Relaxed point defects in GeSiSe2Te2 (C2)

Each is one defect in a periodic cell, named by the atoms that it adds and removes. Nearby atoms may have rearranged, and its site needn't be the most stable one. Unless it was free, the lattice is the bulk crystal's, which may come from another functional.

One interstitial Ge atom (Ge9Se16Si8Te16, charge +4), loosely relaxed in r2SCAN+rVV10:
49
Lattice="8.2082 0 -8.5967 8.91 0 8.6452 8.5591 -9.8036 0.0242" pbc="T T T"
Se 14.689 -7.341 -8.494
Si 14.627 -6.335 -6.462
Si 10.447 -1.247 -6.396
Te 8.249 -0.043 -6.335
Te 12.609 -4.901 -6.237
Se 14.722 -7.373 -4.43
Ge 8.391 -3.479 -4.388
Se 10.488 -2.365 -4.386
Ge 12.66 -8.609 -4.282
Se 14.826 -2.371 -4.159
Se 10.596 -7.375 -4.128
Se 6.273 -2.412 -4.113
Te 12.716 -4.905 -2.296
Te 17.135 -9.752 -2.229
Te 8.362 -5.127 -2.223
Si 6.427 -1.193 -2.204
Si 10.687 -6.32 -2.1
Si 19.172 -6.159 -2.069
Te 16.936 -4.975 -2.077
Si 14.894 -1.27 -2.144
Te 21.335 -9.748 -1.988
Te 4.19 -0.057 -2.033
Se 10.613 -7.319 -0.069
Se 19.183 -7.275 -0.074
Se 14.818 -2.4 -0.134
Se 6.414 -2.297 -0.068
Ge 8.552 -8.603 0.032
Ge 17.114 -8.483 0.043
Ge 12.86 -3.749 -0.007
Ge 8.562 -3.645 0.012
Ge 4.257 -3.736 0.085
Se 10.728 -2.288 0.071
Se 15.053 -7.26 0.161
Se 2.311 -2.377 0.189
Te 12.918 -9.741 2.105
Te 17.301 -4.933 2.138
Te 12.927 -0.087 2.085
Si 15.075 -6.15 2.16
Si 10.687 -1.215 2.215
Te 17.101 -9.778 2.3
Te 8.74 -5.141 2.258
Te 12.916 -4.87 2.304
Se 10.816 -2.422 4.139
Se 15.105 -7.251 4.179
Ge 13.03 -8.477 4.362
Ge 8.708 -3.504 4.417
Se 10.978 -7.247 4.512
Te 13.113 -4.868 6.422
Te 8.909 -0.101 6.422

One interstitial Ge atom (Ge9Se16Si8Te16, charge +2), relaxed in r2SCAN+rVV10:
49
Lattice="8.2082 0 -8.5967 8.91 0 8.6452 8.5591 -9.8036 0.0242" pbc="T T T"
Si 10.392 -1.333 -6.51
Si 14.746 -6.097 -6.437
Te 16.861 -9.774 -6.333
Te 12.65 -4.656 -6.303
Se 10.421 -2.428 -4.506
Se 14.796 -7.201 -4.444
Ge 12.709 -8.414 -4.294
Ge 8.343 -3.653 -4.342
Se 6.29 -2.395 -4.309
Se 19.218 -7.471 -4.134
Se 10.654 -7.203 -4.15
Se 14.979 -2.648 -3.751
Si 6.314 -1.217 -2.361
Te 12.788 -4.887 -2.171
Te 8.55 -0.108 -2.234
Te 12.773 -9.712 -2.062
Si 19.207 -6.381 -2.114
Si 10.62 -6.132 -2.12
Te 8.434 -4.909 -2.074
Te 17.069 -5.102 -2.02
Te 12.738 -0.116 -2.023
Si 14.968 -1.235 -1.911
Se 6.294 -2.619 -0.513
Se 19.184 -7.449 -0.08
Se 10.624 -7.244 -0.116
Ge 4.132 -3.683 -0.115
Ge 17.081 -8.608 0.015
Ge 8.568 -8.453 0.043
Se 2.145 -2.364 0.04
Se 14.98 -2.396 0.044
Ge 12.918 -3.641 0.1
Se 15.039 -7.364 0.189
Se 6.496 -7.22 0.174
Se 10.865 -2.385 0.24
Te 8.622 -4.644 2.022
Te 4.397 -0.051 2.016
Te 21.498 -9.73 2.124
Te 17.26 -4.986 2.091
Si 15.093 -6.231 2.185
Ge 6.508 -2.176 2.166
Te 12.925 -4.988 2.299
Si 10.872 -1.315 2.257
Te 8.644 -0.057 2.319
Se 15.139 -7.352 4.191
Se 10.93 -2.377 4.285
Ge 13.116 -8.618 4.374
Ge 8.939 -3.693 4.44
Te 17.414 -9.723 6.435
Te 13.145 -5.113 6.407

Se in place of one Si atom (Ge8Se17Si7Te16, charge +2), relaxed in r2SCAN+rVV10:
48
Lattice="8.2082 0 -8.5967 8.91 0 8.6452 8.5591 -9.8036 0.0242" pbc="T T T"
Si 10.406 -1.164 -6.604
Se 14.707 -6.022 -6.464
Te 16.804 -9.768 -6.21
Te 12.227 -4.423 -6.014
Se 10.603 -2.633 -4.761
Ge 12.559 -8.521 -4.378
Se 14.603 -7.267 -4.42
Ge 8.373 -3.798 -4.34
Se 6.393 -2.463 -4.197
Se 10.471 -7.371 -4.124
Se 19.185 -7.323 -4.085
Te 12.764 -4.972 -2.206
Te 16.987 -4.995 -2.22
Si 6.363 -1.332 -2.191
Te 8.576 -0.153 -2.194
Te 12.827 -9.745 -2.121
Si 10.611 -6.275 -2.127
Si 19.187 -6.209 -2.092
Si 14.863 -1.371 -2.062
Te 8.491 -4.925 -2.022
Te 12.708 -0.092 -2.003
Se 10.683 -7.388 -0.126
Se 19.187 -7.325 -0.098
Se 6.226 -2.358 -0.141
Se 14.808 -2.476 -0.04
Se 2.081 -2.188 -0.027
Ge 8.612 -8.558 0.104
Ge 17.157 -8.596 0.051
Se 6.553 -7.327 0.132
Ge 12.823 -3.812 0.095
Ge 4.084 -3.475 0.083
Se 15.089 -7.385 0.156
Se 10.605 -2.617 0.487
Te 8.963 -4.397 1.738
Te 12.989 -0.001 2.006
Te 12.96 -9.794 2.081
Te 17.199 -5.029 2.052
Si 15.059 -6.303 2.188
Te 12.873 -5.096 2.318
Te 17.218 -9.772 2.36
Si 10.828 -1.196 2.355
Se 15.075 -7.367 4.223
Ge 8.921 -3.506 4.266
Ge 13.007 -8.587 4.376
Se 10.94 -2.241 4.365
Se 6.762 -2.418 4.493
Te 8.772 -0.028 6.485
Te 13.167 -4.976 6.622

Se in place of one Si atom (Ge8Se17Si7Te16, charge +1, atomic moments summing to 0.6 μB), relaxed in r2SCAN+rVV10:
48
Lattice="8.2082 0 -8.5967 8.91 0 8.6452 8.5591 -9.8036 0.0242" pbc="T T T"
Se 14.709 -6.243 -6.476
Si 10.391 -1.198 -6.539
Te 16.78 -9.717 -6.332
Te 12.526 -4.662 -6.131
Se 10.551 -2.545 -4.67
Ge 8.408 -3.676 -4.353
Ge 12.606 -8.512 -4.2
Se 6.381 -2.41 -4.189
Se 10.494 -7.377 -4.106
Se 19.156 -7.339 -4.086
Se 14.921 -2.405 -4.112
Se 14.46 -7.056 -3.972
Te 12.813 -4.941 -2.19
Si 6.327 -1.323 -2.163
Te 8.491 -0.074 -2.218
Si 10.631 -6.236 -2.147
Si 19.18 -6.211 -2.1
Te 17.014 -4.934 -2.102
Si 14.876 -1.343 -2.078
Te 4.136 -0.108 -2.06
Te 8.56 -4.819 -2.043
Te 12.697 -0.118 -2.033
Se 10.673 -7.337 -0.15
Se 6.617 -7.181 -0.223
Se 6.291 -2.425 -0.152
Se 19.205 -7.32 -0.106
Se 14.862 -2.44 -0.063
Ge 17.158 -8.574 0.045
Ge 8.578 -8.508 -0.042
Ge 12.825 -3.701 0.108
Ge 4.186 -3.577 0.073
Se 2.124 -2.333 0.079
Se 15.079 -7.377 0.189
Se 10.709 -2.516 0.37
Te 8.677 -4.676 1.887
Te 12.932 -9.793 2.066
Te 21.566 -9.719 2.136
Te 17.212 -5.013 2.097
Si 15.063 -6.282 2.212
Te 12.9 -5.027 2.314
Si 10.855 -1.225 2.273
Te 8.664 -0.011 2.292
Se 15.074 -7.379 4.23
Ge 8.798 -3.591 4.283
Se 10.874 -2.366 4.252
Ge 12.995 -8.591 4.363
Te 8.829 -0.079 6.395
Te 13.14 -4.945 6.522

Se in place of one Ge atom (Ge7Se17Si8Te16, charge +2), loosely relaxed in r2SCAN+rVV10:
48
Lattice="8.2082 0 -8.5967 8.91 0 8.6452 8.5591 -9.8036 0.0242" pbc="T T T"
Se 14.669 -7.413 -8.356
Se 10.45 -2.381 -8.344
Si 14.802 -6.233 -6.406
Te 12.665 -4.941 -6.436
Si 10.381 -1.345 -6.282
Te 7.98 -0.367 -6.174
Se 14.683 -7.251 -4.36
Ge 12.611 -8.457 -4.283
Ge 8.547 -3.661 -4.268
Se 10.625 -2.511 -4.342
Se 6.642 -2.112 -4.343
Se 10.542 -7.235 -4.25
Se 14.672 -2.727 -4.245
Si 14.968 -1.531 -2.334
Te 17.071 -9.583 -2.21
Si 10.487 -6.183 -2.233
Si 6.39 -1.074 -2.194
Te 12.693 -9.798 -2.07
Si 19.225 -6.158 -2.066
Te 21.575 -9.794 -2.005
Te 12.742 -5.119 -1.992
Te 16.988 -5.007 -1.995
Te 8.401 -4.844 -1.99
Se 6.439 -2.332 -0.288
Se 10.538 -7.347 -0.247
Se 14.894 -2.479 -0.229
Se 19.256 -7.266 -0.065
Se 8.529 -8.684 -0.029
Ge 4.344 -3.532 -0.015
Ge 17.136 -8.41 0.089
Ge 12.771 -3.589 0.113
Se 15.05 -7.203 0.257
Se 10.694 -2.364 0.286
Te 12.731 -9.665 2.053
Te 8.837 -5.128 2.082
Te 17.234 -4.864 2.105
Si 10.683 -1.153 2.226
Te 12.911 -0.044 2.154
Te 17.08 -9.727 2.296
Si 15.057 -6.091 2.267
Te 12.894 -4.785 2.394
Se 15.119 -7.256 4.224
Ge 8.553 -3.868 4.306
Ge 13.078 -8.512 4.358
Se 10.443 -2.255 4.374
Se 11.032 -7.292 4.544
Te 9.154 -0.566 6.077
Te 13.124 -4.807 6.391

Se in place of one Ge atom (Ge7Se17Si8Te16, charge +1, atomic moments summing to 0.6 μB), loosely relaxed in r2SCAN+rVV10:
48
Lattice="8.2082 0 -8.5967 8.91 0 8.6452 8.5591 -9.8036 0.0242" pbc="T T T"
Se 10.454 -2.414 -8.39
Se 14.429 -7.289 -8.32
Si 14.675 -6.195 -6.373
Si 10.428 -1.297 -6.388
Te 8.153 -0.151 -6.373
Te 12.557 -4.859 -6.315
Se 14.69 -7.32 -4.378
Se 10.496 -2.394 -4.383
Ge 12.636 -8.547 -4.28
Ge 8.445 -3.647 -4.273
Se 10.575 -7.314 -4.192
Se 14.798 -2.529 -4.197
Se 6.461 -2.285 -4.206
Se 19.203 -7.302 -4.073
Te 17.075 -9.728 -2.192
Si 10.585 -6.197 -2.207
Si 14.938 -1.399 -2.213
Si 19.209 -6.163 -2.085
Te 12.777 -4.981 -2.144
Si 6.379 -1.221 -2.147
Te 4.17 -0.043 -2.068
Te 21.434 -9.795 -1.998
Te 8.436 -4.928 -2.022
Te 17.01 -4.947 -2.011
Se 10.757 -7.358 -0.25
Se 14.878 -2.455 -0.175
Se 6.4 -2.37 -0.169
Se 8.549 -8.56 -0.067
Se 19.229 -7.275 -0.082
Ge 4.331 -3.59 0.023
Ge 17.137 -8.469 0.066
Ge 12.786 -3.62 0.065
Se 15.06 -7.262 0.234
Se 10.723 -2.398 0.211
Te 12.872 -9.741 2.084
Te 8.68 -5.037 2.072
Te 17.248 -4.895 2.113
Te 12.91 -0.057 2.111
Si 15.072 -6.135 2.231
Si 10.719 -1.254 2.195
Te 17.135 -9.775 2.29
Te 12.895 -4.863 2.328
Se 15.101 -7.269 4.216
Se 10.639 -2.354 4.239
Ge 8.661 -3.741 4.307
Ge 13.054 -8.514 4.358
Te 9.051 -0.36 6.338
Te 13.135 -4.844 6.411

Te in place of one Si atom (Ge8Se16Si7Te17, charge +2), relaxed in r2SCAN+rVV10:
48
Lattice="8.2082 0 -8.5967 8.91 0 8.6452 8.5591 -9.8036 0.0242" pbc="T T T"
Si 10.382 -1.177 -6.579
Te 14.727 -5.987 -6.457
Te 16.786 -9.769 -6.25
Te 12.204 -4.406 -5.989
Se 10.533 -2.586 -4.702
Ge 12.567 -8.54 -4.304
Se 14.641 -7.344 -4.281
Ge 8.336 -3.767 -4.329
Se 6.343 -2.455 -4.183
Se 10.498 -7.345 -4.119
Se 19.183 -7.335 -4.09
Te 16.996 -4.991 -2.236
Te 12.751 -4.947 -2.192
Si 6.332 -1.345 -2.167
Te 8.537 -0.15 -2.194
Te 12.777 -9.798 -2.068
Si 10.604 -6.255 -2.115
Si 19.184 -6.223 -2.096
Si 14.892 -1.381 -2.094
Te 8.473 -4.924 -2.025
Te 12.735 -0.103 -2.013
Se 10.67 -7.378 -0.119
Se 19.173 -7.334 -0.101
Se 14.87 -2.464 -0.062
Se 6.216 -2.38 -0.121
Ge 8.622 -8.597 0.045
Se 6.546 -7.408 0.008
Se 2.056 -2.22 0.004
Ge 17.137 -8.595 0.051
Ge 12.865 -3.762 0.094
Ge 4.07 -3.487 0.097
Se 15.075 -7.378 0.156
Se 10.687 -2.536 0.425
Te 9.016 -4.358 1.701
Te 21.558 -9.764 2.071
Te 17.197 -5.024 2.074
Te 4.38 -0.005 2.058
Si 15.054 -6.295 2.186
Te 12.879 -5.067 2.308
Si 10.845 -1.172 2.33
Te 17.218 -9.773 2.357
Se 15.067 -7.365 4.217
Ge 8.946 -3.508 4.245
Se 10.97 -2.249 4.324
Ge 13.007 -8.593 4.369
Se 6.773 -2.445 4.468
Te 8.814 -0.069 6.431
Te 13.158 -4.984 6.633

Te in place of one Si atom (Ge8Se16Si7Te17, charge +1, atomic moments summing to 0.6 μB), relaxed in r2SCAN+rVV10:
48
Lattice="8.2082 0 -8.5967 8.91 0 8.6452 8.5591 -9.8036 0.0242" pbc="T T T"
Se 10.332 -2.372 -8.435
Te 16.723 -9.621 -6.471
Si 10.328 -1.148 -6.5
Te 14.635 -6.565 -6.448
Te 12.456 -4.78 -6.199
Se 10.381 -2.33 -4.535
Ge 8.348 -3.616 -4.34
Ge 12.628 -8.589 -4.11
Se 10.565 -7.338 -4.079
Se 19.149 -7.338 -4.081
Se 6.281 -2.436 -4.135
Se 14.874 -2.44 -4.131
Se 14.567 -7.242 -3.905
Te 12.77 -4.785 -2.202
Te 8.464 -0.086 -2.182
Si 10.71 -6.208 -2.114
Si 19.142 -6.229 -2.082
Si 6.303 -1.347 -2.113
Si 14.933 -1.328 -2.119
Te 16.977 -4.962 -2.039
Te 8.625 -4.737 -1.953
Te 4.101 -0.166 -1.971
Te 12.811 0 -1.976
Se 6.908 -6.937 -0.722
Ge 8.637 -8.502 -0.249
Se 10.745 -7.365 -0.163
Se 19.167 -7.347 -0.09
Se 6.309 -2.475 -0.116
Se 14.908 -2.407 -0.093
Ge 17.105 -8.577 0.073
Ge 4.193 -3.604 0.074
Ge 12.828 -3.595 0.089
Se 15.042 -7.349 0.193
Se 10.752 -2.381 0.255
Te 8.692 -4.901 2.044
Te 12.905 -9.801 2.113
Te 17.232 -4.993 2.131
Te 21.571 -9.79 2.221
Si 15.049 -6.227 2.191
Si 10.804 -1.234 2.228
Te 12.889 -4.959 2.282
Te 17.213 -9.77 2.359
Se 10.848 -2.481 4.149
Se 15.072 -7.319 4.203
Ge 8.735 -3.647 4.334
Ge 13.011 -8.547 4.385
Te 8.978 -0.267 6.324
Te 13.064 -4.9 6.481

Te in place of one Ge atom (Ge7Se16Si8Te17, charge +2), loosely relaxed in r2SCAN+rVV10:
48
Lattice="8.2082 0 -8.5967 8.91 0 8.6452 8.5591 -9.8036 0.0242" pbc="T T T"
Se 14.503 -7.314 -8.329
Se 10.445 -2.382 -8.35
Si 14.745 -6.193 -6.367
Te 12.607 -4.903 -6.376
Si 10.388 -1.344 -6.293
Te 7.998 -0.368 -6.163
Ge 12.631 -8.485 -4.255
Se 14.695 -7.269 -4.349
Se 14.708 -2.679 -4.278
Se 10.58 -2.49 -4.337
Se 10.569 -7.253 -4.207
Ge 8.503 -3.668 -4.249
Se 6.549 -2.21 -4.246
Si 14.988 -1.503 -2.352
Te 17.066 -9.649 -2.194
Si 10.561 -6.152 -2.217
Si 19.212 -6.163 -2.072
Te 12.786 -5.025 -2.073
Si 6.382 -1.145 -2.148
Te 4.15 -0.01 -2.061
Te 21.597 -9.769 -2.008
Te 16.982 -5.001 -2.006
Te 8.434 -4.879 -1.982
Se 10.641 -7.29 -0.217
Se 6.418 -2.353 -0.209
Se 14.922 -2.448 -0.247
Te 8.486 -8.718 -0.068
Se 19.244 -7.28 -0.078
Ge 4.33 -3.553 0.01
Ge 17.127 -8.427 0.078
Ge 12.794 -3.564 0.074
Se 15.045 -7.216 0.229
Se 10.714 -2.345 0.237
Te 12.754 -9.686 2.069
Te 8.791 -5.118 2.071
Te 17.228 -4.858 2.112
Si 15.056 -6.095 2.233
Si 10.698 -1.172 2.197
Te 12.923 -0.059 2.17
Te 17.108 -9.722 2.302
Te 12.892 -4.789 2.341
Se 15.112 -7.244 4.199
Ge 8.57 -3.858 4.295
Se 10.496 -2.312 4.31
Ge 13.069 -8.495 4.354
Se 11.015 -7.287 4.53
Te 9.204 -0.588 6.037
Te 13.113 -4.812 6.4

Te in place of one Ge atom (Ge7Se16Si8Te17, charge +1, atomic moments summing to 0.6 μB), loosely relaxed in r2SCAN+rVV10:
48
Lattice="8.2082 0 -8.5967 8.91 0 8.6452 8.5591 -9.8036 0.0242" pbc="T T T"
Si 10.432 -1.192 -6.477
Te 16.805 -9.726 -6.357
Si 14.411 -6.244 -6.306
Te 12.485 -4.656 -6.147
Se 10.414 -2.248 -4.452
Se 14.641 -7.276 -4.274
Ge 8.449 -3.659 -4.301
Ge 12.651 -8.567 -4.164
Se 10.624 -7.309 -4.162
Se 6.372 -2.485 -4.148
Te 12.897 -4.813 -2.253
Si 10.795 -6.162 -2.184
Si 6.37 -1.364 -2.152
Si 14.996 -1.327 -2.197
Te 8.481 -0.015 -2.223
Si 19.212 -6.215 -2.095
Te 17.03 -4.955 -2.068
Te 4.159 -0.198 -2.054
Te 12.855 -0.021 -2.097
Te 8.626 -4.883 -1.997
Se 11.054 -7.383 -0.29
Te 8.498 -8.146 -0.097
Se 19.174 -7.353 -0.111
Se 6.377 -2.452 -0.137
Se 14.926 -2.369 -0.15
Ge 17.074 -8.519 0.038
Ge 12.841 -3.576 0.012
Ge 4.27 -3.615 0.088
Se 2.217 -2.354 0.149
Se 15.041 -7.237 0.171
Se 10.736 -2.386 0.172
Se 22.782 -7.68 0.66
Te 8.497 -5.171 1.96
Te 12.96 -9.768 2.06
Te 17.306 -4.952 2.107
Si 15.082 -6.115 2.169
Si 10.717 -1.292 2.165
Te 17.199 -9.724 2.324
Te 12.924 -4.822 2.278
Te 13.057 -0.241 2.286
Se 15.101 -7.236 4.166
Ge 8.645 -3.801 4.212
Se 10.637 -2.455 4.164
Ge 13.062 -8.496 4.309
Se 6.681 -2.444 4.39
Se 10.996 -7.298 4.489
Te 9.03 -0.179 6.341
Te 13.174 -4.958 6.516

Si in place of one Se atom (Ge8Se15Si9Te16, charge -2), relaxed in r2SCAN+rVV10:
48
Lattice="8.2082 0 -8.5967 8.91 0 8.6452 8.5591 -9.8036 0.0242" pbc="T T T"
Si 14.764 -6.108 -6.478
Te 12.525 -4.945 -6.37
Si 10.441 -1.176 -6.427
Te 16.831 -9.724 -6.329
Se 14.731 -7.248 -4.477
Se 10.494 -2.317 -4.456
Ge 12.705 -8.541 -4.324
Ge 8.436 -3.604 -4.316
Se 10.629 -7.312 -4.16
Se 6.312 -2.481 -4.126
Se 19.098 -7.238 -3.957
Te 12.756 -4.863 -2.262
Si 10.631 -6.186 -2.165
Si 6.349 -1.32 -2.159
Si 14.92 -1.323 -2.228
Te 21.374 -9.768 -2.052
Te 8.485 -4.904 -2.075
Te 8.557 -0.199 -2.13
Te 4.197 -0.034 -2.107
Si 18.94 -6.352 -1.795
Te 16.515 -5.568 -1.561
Se 10.626 -7.298 -0.166
Se 14.895 -2.341 -0.164
Si 15.103 -7.274 -0.087
Se 6.306 -2.427 -0.146
Ge 8.536 -8.489 -0.017
Se 19.325 -7.656 -0.004
Ge 4.225 -3.598 0.037
Ge 12.842 -3.598 0.013
Ge 17.083 -8.58 0.122
Se 6.492 -7.233 0.112
Se 10.819 -2.339 0.126
Se 2.223 -2.273 0.164
Si 15.122 -6.185 2.033
Te 12.931 -9.665 2.121
Te 8.637 -4.796 2.059
Te 17.247 -4.814 2.072
Te 13.043 -0.003 2.062
Te 12.973 -4.862 2.249
Si 10.862 -1.276 2.169
Te 8.674 -0.101 2.289
Se 10.902 -2.356 4.122
Se 15.082 -7.155 4.159
Ge 13.016 -8.374 4.379
Se 6.774 -2.498 4.464
Ge 8.922 -3.839 4.572
Te 8.872 -0.031 6.393
Te 12.744 -4.855 6.463

Si in place of one Se atom (Ge8Se15Si9Te16, charge -1, atomic moments summing to 0.6 μB), relaxed in r2SCAN+rVV10:
48
Lattice="8.2082 0 -8.5967 8.91 0 8.6452 8.5591 -9.8036 0.0242" pbc="T T T"
Se 14.651 -7.332 -8.457
Si 14.716 -6.191 -6.469
Si 10.434 -1.237 -6.455
Te 12.537 -4.941 -6.356
Te 16.822 -9.794 -6.344
Se 10.499 -2.339 -4.455
Se 14.729 -7.285 -4.446
Ge 8.423 -3.589 -4.262
Ge 12.678 -8.537 -4.244
Se 10.616 -7.302 -4.132
Se 14.859 -2.487 -4.148
Se 6.32 -2.435 -4.1
Se 19.125 -7.251 -3.99
Te 12.724 -4.87 -2.218
Si 14.903 -1.312 -2.218
Te 21.367 -9.758 -2.083
Si 10.596 -6.189 -2.13
Si 6.374 -1.284 -2.123
Te 8.587 -0.167 -2.142
Te 8.455 -4.902 -2.028
Te 4.207 -0.011 -2.028
Si 19.139 -6.355 -1.854
Te 16.864 -5.233 -1.494
Si 15.212 -7.058 -0.308
Se 14.862 -2.348 -0.168
Se 10.59 -7.329 -0.148
Se 6.338 -2.408 -0.115
Ge 8.516 -8.548 -0.019
Se 19.397 -7.63 -0.01
Ge 4.274 -3.612 0.03
Ge 12.788 -3.573 0.033
Ge 17.13 -8.493 0.066
Se 2.231 -2.35 0.143
Se 10.762 -2.322 0.165
Si 15.115 -6.122 1.94
Te 12.915 -9.713 2.09
Te 8.649 -4.934 2.074
Te 17.276 -4.841 2.142
Si 10.752 -1.302 2.227
Te 12.965 -0.08 2.176
Te 12.974 -4.824 2.265
Te 8.612 -0.036 2.266
Se 15.093 -7.199 4.021
Se 10.776 -2.46 4.176
Ge 13.027 -8.406 4.317
Ge 8.709 -3.819 4.46
Te 12.926 -4.866 6.428
Te 8.869 -0.053 6.37

Si in place of one Te atom (Ge8Se16Si9Te15, charge -2), relaxed in r2SCAN+rVV10:
48
Lattice="8.2082 0 -8.5967 8.91 0 8.6452 8.5591 -9.8036 0.0242" pbc="T T T"
Se 14.675 -7.496 -8.441
Se 10.427 -2.375 -8.369
Si 14.7 -6.33 -6.522
Si 10.429 -1.232 -6.37
Te 16.909 -9.726 -6.263
Te 12.541 -5.014 -6.347
Se 14.756 -7.341 -4.442
Se 10.524 -2.36 -4.368
Se 14.771 -2.743 -4.333
Ge 12.704 -8.547 -4.192
Ge 8.442 -3.543 -4.197
Se 10.751 -7.152 -4.083
Se 19.082 -7.233 -4.097
Se 6.383 -2.305 -4.015
Si 14.975 -1.211 -2.639
Te 21.401 -9.753 -2.19
Te 12.747 -4.824 -2.179
Si 10.636 -6.173 -1.992
Si 19.14 -6.24 -2.024
Te 16.946 -5.034 -2.013
Te 8.438 -4.945 -2.022
Si 6.374 -1.257 -1.981
Te 12.75 -9.799 -1.933
Te 17.068 -9.798 -1.766
Se 15.077 -2.104 -0.481
Ge 8.518 -8.918 -0.247
Se 10.556 -7.391 -0.115
Ge 12.969 -3.344 -0.055
Se 19.235 -7.353 -0.046
Se 6.302 -2.449 -0.023
Ge 4.239 -3.67 0.056
Se 10.851 -2.216 0.182
Se 15.155 -7.282 0.279
Ge 17.16 -8.631 0.633
Te 8.693 -5.118 2.04
Te 12.976 -9.801 2.086
Si 15.097 -6.017 2.149
Te 17.299 -4.828 2.188
Te 13.073 -4.584 2.213
Te 12.811 -0.069 2.232
Si 10.589 -1.299 2.329
Si 8.378 -0.459 2.523
Se 10.809 -2.723 4.136
Ge 12.948 -8.388 4.241
Se 14.944 -7.044 4.17
Ge 8.708 -3.842 4.278
Te 17.28 -9.597 5.213
Te 13.063 -4.897 6.439

Ge in place of one Se atom (Ge9Se15Si8Te16, charge -2), loosely relaxed in r2SCAN+rVV10:
48
Lattice="8.2082 0 -8.5967 8.91 0 8.6452 8.5591 -9.8036 0.0242" pbc="T T T"
Si 14.776 -6.105 -6.471
Te 12.529 -4.954 -6.372
Si 10.445 -1.195 -6.427
Te 16.842 -9.735 -6.324
Se 14.747 -7.232 -4.459
Se 10.49 -2.345 -4.462
Ge 12.721 -8.531 -4.317
Ge 8.427 -3.634 -4.33
Se 10.636 -7.313 -4.153
Se 6.308 -2.499 -4.133
Se 19.09 -7.247 -3.974
Si 10.632 -6.192 -2.157
Te 12.753 -4.86 -2.244
Si 6.355 -1.338 -2.168
Si 14.917 -1.324 -2.226
Te 8.489 -4.907 -2.07
Te 8.57 -0.232 -2.136
Te 4.207 -0.048 -2.11
Te 21.375 -9.765 -2.044
Si 18.95 -6.361 -1.817
Te 16.584 -5.464 -1.521
Se 10.638 -7.308 -0.16
Ge 15.014 -7.271 -0.166
Se 14.887 -2.338 -0.158
Se 6.304 -2.438 -0.148
Ge 8.544 -8.495 -0.009
Se 19.318 -7.67 -0.024
Ge 4.223 -3.609 0.033
Ge 12.83 -3.589 0.03
Ge 17.077 -8.587 0.097
Se 6.5 -7.239 0.125
Se 10.815 -2.32 0.137
Se 2.219 -2.288 0.163
Si 15.074 -6.183 2.048
Te 8.647 -4.795 2.05
Te 17.218 -4.836 2.045
Te 21.618 -9.788 2.086
Te 12.941 -9.686 2.131
Si 10.872 -1.247 2.175
Te 12.948 -4.826 2.28
Te 8.678 -0.083 2.282
Se 10.907 -2.31 4.133
Se 15.071 -7.154 4.172
Ge 13.011 -8.38 4.382
Se 6.769 -2.493 4.462
Ge 8.929 -3.814 4.56
Te 8.874 -0.037 6.401
Te 12.753 -4.866 6.455

Ge in place of one Te atom (Ge9Se16Si8Te15, charge -2), loosely relaxed in r2SCAN+rVV10:
48
Lattice="8.2082 0 -8.5967 8.91 0 8.6452 8.5591 -9.8036 0.0242" pbc="T T T"
Se 14.669 -7.483 -8.427
Se 10.438 -2.359 -8.376
Si 14.692 -6.312 -6.514
Si 10.412 -1.234 -6.358
Te 12.558 -4.963 -6.339
Te 16.902 -9.719 -6.2
Se 14.727 -7.335 -4.444
Se 10.516 -2.394 -4.376
Se 14.847 -2.67 -4.336
Ge 12.673 -8.544 -4.217
Ge 8.428 -3.566 -4.222
Se 10.718 -7.156 -4.097
Se 6.369 -2.329 -4.04
Si 14.996 -1.223 -2.542
Te 21.399 -9.775 -2.182
Te 12.746 -4.831 -2.177
Si 10.627 -6.177 -2.008
Si 19.18 -6.224 -2.043
Te 8.43 -4.95 -2.033
Te 16.972 -5.042 -2.018
Si 6.392 -1.234 -2.03
Te 4.187 -0.009 -1.991
Te 17.076 -9.764 -1.875
Se 15.047 -2.166 -0.414
Ge 8.521 -8.904 -0.185
Se 10.564 -7.384 -0.122
Se 19.249 -7.337 -0.075
Se 6.333 -2.406 -0.054
Ge 12.924 -3.374 -0.037
Ge 4.266 -3.634 0.055
Se 15.14 -7.269 0.216
Se 10.806 -2.246 0.197
Ge 17.175 -8.616 0.551
Te 8.696 -5.116 2.049
Te 12.949 -9.795 2.079
Si 15.093 -6.046 2.107
Te 17.291 -4.838 2.154
Te 13.057 -4.626 2.22
Te 12.73 -0.04 2.197
Si 10.538 -1.329 2.345
Ge 8.233 -0.457 2.606
Se 15.019 -7.097 4.129
Ge 13.001 -8.404 4.248
Se 10.844 -2.728 4.153
Ge 8.753 -3.846 4.293
Se 10.942 -7.214 4.478
Te 17.309 -9.606 5.424
Te 13.098 -4.881 6.442
